Relaxed structures from a DFT study of Si on In's site next to interstitial H in In2O3 (Ia-3)

They can include metastable forms, forms that only their symmetry keeps from distorting, and reference structures, such as a clean host or a free molecule. Many lattices were held, and may come from another functional. Learned potentials proposed many of the starting structures, and made any amorphous part.

A supercell with the defect (1 H, 31 In, 48 O and 1 Si atoms, charge +2), relaxed in r2SCAN:
81
Lattice="0 10.157 0 0 0 -10.157 -10.157 0 0" pbc="T T T"
In -5.083 0.027 -10.152
In -2.526 2.201 -10.152
In -0.02 5 -10.137
In -5.06 5.078 -10.148
In -2.566 7.271 -10.14
In -7.561 7.919 -10.074
O -6.534 1.335 -9.203
O -3.64 3.74 -9.191
O -8.746 6.384 -9.172
O -1.422 8.815 -9.195
O -9.156 3.58 -8.865
O -0.935 1.418 -8.847
O -4.12 6.51 -8.812
O -6.028 8.76 -8.82
O -8.796 9.2 -8.753
O -3.743 0.98 -8.728
O -6.408 4.103 -8.738
O -1.332 6.049 -8.733
In -5.075 2.546 -7.947
In -0.004 7.625 -7.932
In -7.287 0.012 -7.602
In -2.193 0.005 -7.623
In -7.94 5.085 -7.62
In -2.882 5.083 -7.619
In -0.008 2.553 -7.281
In -5.068 7.614 -7.263
O -8.833 0.965 -6.52
O -1.333 4.125 -6.523
O -6.411 6.064 -6.494
O -3.744 9.19 -6.505
O -6.061 1.423 -6.369
O -4.116 3.655 -6.42
O -9.157 6.582 -6.368
O -0.926 8.779 -6.381
O -1.468 1.367 -6.069
O -8.732 3.788 -6.086
O -3.645 6.42 -6.041
O -6.54 8.835 -6.011
In -7.654 2.23 -5.097
In -2.555 2.902 -5.087
In -5.074 5.066 -5.087
In -0.006 5.105 -5.106
In -2.533 7.971 -5.099
In -5.083 10.15 -5.072
In -0.021 0.107 -5.045
In -7.567 7.296 -5.03
O -3.715 1.343 -4.098
O -6.499 3.692 -4.099
O -1.414 6.452 -4.115
O -9.243 1.571 -3.886
O -0.991 3.708 -3.763
O -3.745 4.114 -3.651
O -6.036 6.471 -3.728
O -4.101 8.742 -3.732
O -1.291 9.209 -3.652
O -8.799 6.135 -3.647
O -8.455 9.084 -3.559
O -6.57 0.872 -3.468
In -5.068 2.558 -2.865
In -0.004 7.637 -2.946
In -2.883 0 -2.531
In -7.278 5.064 -2.537
In -2.196 5.082 -2.545
Si -7.645 10.156 -2.535
In -0.008 2.507 -2.299
In -5.074 7.596 -2.214
O -6.622 9.237 -1.542
O -8.486 0.916 -1.386
O -1.28 0.952 -1.432
O -8.8 3.971 -1.448
O -3.726 6.052 -1.424
O -4.098 1.417 -1.34
O -6.033 3.671 -1.339
O -0.954 6.484 -1.328
O -1.407 3.701 -1.004
O -6.49 6.445 -0.971
O -9.429 8.358 -1.05
O -3.734 8.817 -0.969
H -10.011 7.674 -0.65
In -10.123 0.018 -0.005
In -7.572 2.861 -0.036

A supercell with the defect (1 H, 31 In, 48 O and 1 Si atoms, charge +2), relaxed in HSE06:
81
Lattice="0 10.157 0 0 0 -10.157 -10.157 0 0" pbc="T T T"
In -2.524 2.207 -10.154
In -5.081 0.03 -10.146
In -0.017 5.001 -10.133
In -5.051 5.081 -10.146
In -2.563 7.275 -10.139
In -7.561 7.917 -10.075
O -6.537 1.339 -9.2
O -3.634 3.744 -9.182
O -8.739 6.382 -9.161
O -1.426 8.816 -9.189
O -0.94 1.416 -8.851
O -9.149 3.584 -8.865
O -4.109 6.512 -8.812
O -6.035 8.764 -8.82
O -8.799 9.196 -8.758
O -3.746 0.99 -8.728
O -6.398 4.102 -8.734
O -1.324 6.059 -8.731
In -5.072 2.548 -7.942
In 0 7.629 -7.93
In -7.295 0.013 -7.603
In -2.201 0.006 -7.627
In -7.933 5.084 -7.617
In -2.873 5.086 -7.619
In -0.009 2.554 -7.287
In -5.066 7.614 -7.266
O -8.841 0.973 -6.524
O -1.328 4.119 -6.524
O -6.401 6.064 -6.493
O -3.748 9.182 -6.505
O -6.072 1.418 -6.368
O -4.107 3.657 -6.419
O -9.15 6.586 -6.366
O -0.934 8.787 -6.384
O -1.482 1.371 -6.08
O -8.73 3.79 -6.092
O -3.64 6.418 -6.047
O -6.545 8.83 -6.015
In -0.041 0.119 -5.053
In -7.663 2.228 -5.095
In -2.557 2.903 -5.085
In -5.067 5.062 -5.086
In -0.004 5.107 -5.11
In -2.531 7.969 -5.1
In -5.087 10.145 -5.074
In -7.558 7.283 -5.034
O -3.73 1.342 -4.092
O -6.497 3.684 -4.092
O -1.405 6.457 -4.11
O -9.265 1.58 -3.902
O -0.999 3.718 -3.764
O -8.793 6.133 -3.65
O -6.035 6.46 -3.727
O -4.097 8.741 -3.735
O -1.291 9.205 -3.655
O -3.744 4.108 -3.648
O -6.58 0.863 -3.466
O -8.461 9.079 -3.548
In -5.07 2.558 -2.86
In -10.155 7.638 -2.946
In -2.886 0 -2.533
In -7.275 5.061 -2.536
In -2.193 5.085 -2.544
Si -7.649 10.144 -2.529
In -0.009 2.512 -2.305
In -5.07 7.592 -2.217
O -6.623 9.23 -1.538
O -8.497 0.902 -1.393
O -1.282 0.962 -1.436
O -8.793 3.961 -1.445
O -3.719 6.06 -1.421
O -4.094 1.417 -1.336
O -6.031 3.679 -1.335
O -0.955 6.483 -1.324
O -1.399 3.705 -1.006
O -6.483 6.446 -0.974
O -9.434 8.349 -1.043
O -3.74 8.819 -0.976
H -10.015 7.663 -0.656
In -10.132 0.013 -0.009
In -7.562 2.876 -0.025

A supercell with the defect (1 H, 31 In, 48 O and 1 Si atoms, charge +2), relaxed in PBEsol:
81
Lattice="0 10.157 0 0 0 -10.157 -10.157 0 0" pbc="T T T"
In -2.533 2.2 -10.152
In -10.138 0.026 -10.145
In -0.012 5.008 -10.128
In -2.581 7.278 -10.146
In -7.586 7.966 -10.125
O -6.535 1.347 -9.19
O -3.64 3.747 -9.195
O -8.741 6.402 -9.18
O -1.434 8.815 -9.19
O -0.947 1.423 -8.827
O -9.15 3.59 -8.847
O -4.118 6.51 -8.813
O -6.043 8.768 -8.84
O -3.746 0.978 -8.742
O -6.406 4.108 -8.747
O -1.334 6.052 -8.738
O -8.808 9.211 -8.744
In -5.066 2.549 -7.959
In -0.001 7.62 -7.943
In -7.283 0.01 -7.605
In -2.196 0.005 -7.616
In -7.935 5.09 -7.624
In -2.877 5.081 -7.622
In -10.155 2.547 -7.27
In -5.074 7.619 -7.277
O -8.817 0.971 -6.474
O -1.329 4.112 -6.514
O -6.405 6.065 -6.493
O -3.74 9.184 -6.505
O -6.046 1.415 -6.387
O -4.102 3.652 -6.422
O -9.15 6.565 -6.377
O -0.923 8.767 -6.385
O -8.723 3.764 -6.067
O -3.642 6.421 -6.053
O -1.419 1.347 -6.033
O -6.535 8.831 -6.024
In -7.61 2.223 -5.102
In -2.542 2.888 -5.087
In -10.153 5.095 -5.106
In -5.059 5.071 -5.091
In -2.53 7.962 -5.1
In -5.079 10.144 -5.073
In -10.139 0.052 -5.035
In -7.567 7.294 -5.031
O -3.708 1.341 -4.101
O -6.481 3.702 -4.099
O -1.414 6.421 -4.11
O -0.935 3.643 -3.765
O -9.033 1.354 -3.697
O -3.715 4.107 -3.66
O -8.798 6.113 -3.655
O -6.034 6.468 -3.733
O -4.096 8.739 -3.74
O -1.297 9.193 -3.655
O -8.494 9.037 -3.625
O -6.532 0.888 -3.507
In -0.002 7.618 -2.953
In -5.058 2.562 -2.871
Si -7.784 0.128 -2.638
In -7.27 5.071 -2.536
In -2.184 5.066 -2.535
In -2.888 10.155 -2.535
In -10.137 2.488 -2.264
In -5.108 7.629 -2.221
O -6.718 9.301 -1.596
O -1.292 0.954 -1.429
O -8.797 3.989 -1.44
O -3.728 6.066 -1.436
O -8.521 0.982 -1.297
O -4.099 1.424 -1.346
O -6.032 3.681 -1.345
O -0.955 6.484 -1.321
O -9.475 8.376 -1.054
O -1.395 3.699 -1.003
O -6.494 6.467 -0.981
O -3.761 8.826 -0.979
H -10.076 7.67 -0.669
In -5.124 0.043 -0.028
In -7.576 2.862 -0.036
In -5.062 5.093 0

A supercell with the defect (1 H, 31 In, 48 O and 1 Si atoms, charge +2), relaxed in RPBE:
81
Lattice="0 10.157 0 0 0 -10.157 -10.157 0 0" pbc="T T T"
In -2.534 2.196 -10.152
In -2.581 7.278 -10.15
In -10.125 0.039 -10.141
In -0.016 5.006 -10.132
In -7.58 7.964 -10.115
O -6.549 1.338 -9.192
O -3.631 3.752 -9.202
O -8.734 6.395 -9.186
O -1.439 8.825 -9.199
O -9.155 3.574 -8.857
O -0.942 1.437 -8.831
O -4.126 6.52 -8.821
O -6.032 8.759 -8.841
O -3.752 0.97 -8.733
O -6.406 4.107 -8.742
O -1.33 6.05 -8.73
O -8.81 9.215 -8.73
In -5.07 2.549 -7.964
In -0.004 7.62 -7.944
In -7.277 0.011 -7.601
In -2.193 0.006 -7.615
In -7.936 5.09 -7.626
In -2.882 5.083 -7.625
In -10.154 2.547 -7.266
In -5.076 7.62 -7.272
O -8.82 0.965 -6.481
O -1.326 4.118 -6.53
O -6.407 6.066 -6.502
O -3.745 9.19 -6.514
O -6.038 1.428 -6.379
O -4.11 3.643 -6.42
O -9.155 6.581 -6.369
O -0.916 8.756 -6.376
O -8.714 3.771 -6.063
O -1.423 1.336 -6.025
O -3.634 6.417 -6.049
O -6.548 8.842 -6.015
In -7.61 2.224 -5.103
In -2.544 2.886 -5.093
In -5.064 5.074 -5.093
In 0.001 5.098 -5.109
In -2.531 7.964 -5.1
In -5.077 10.145 -5.07
In -10.127 0.043 -5.029
In -7.578 7.305 -5.023
O -3.693 1.335 -4.105
O -6.493 3.709 -4.103
O -1.43 6.414 -4.117
O -0.931 3.629 -3.779
O -9.024 1.354 -3.691
O -3.724 4.11 -3.656
O -6.035 6.481 -3.739
O -4.099 8.729 -3.743
O -8.809 6.104 -3.643
O -8.477 9.036 -3.62
O -1.289 9.196 -3.641
O -6.519 0.885 -3.494
In -5.058 2.562 -2.875
In -0.009 7.612 -2.949
Si -7.771 0.126 -2.633
In -7.273 5.071 -2.536
In -2.191 5.063 -2.538
In -2.884 10.153 -2.534
In -10.141 2.487 -2.269
In -5.115 7.634 -2.217
O -6.705 9.296 -1.6
O -8.808 3.995 -1.454
O -1.281 0.945 -1.439
O -3.741 6.063 -1.45
O -8.494 0.978 -1.287
O -4.1 1.433 -1.344
O -6.032 3.664 -1.341
O -0.96 6.486 -1.325
O -9.465 8.381 -1.055
O -1.409 3.7 -1.004
O -6.51 6.458 -0.977
O -3.749 8.831 -0.974
H -10.057 7.697 -0.652
In -5.127 0.044 -0.034
In -7.587 2.85 -0.047
In -5.066 5.089 -0.003
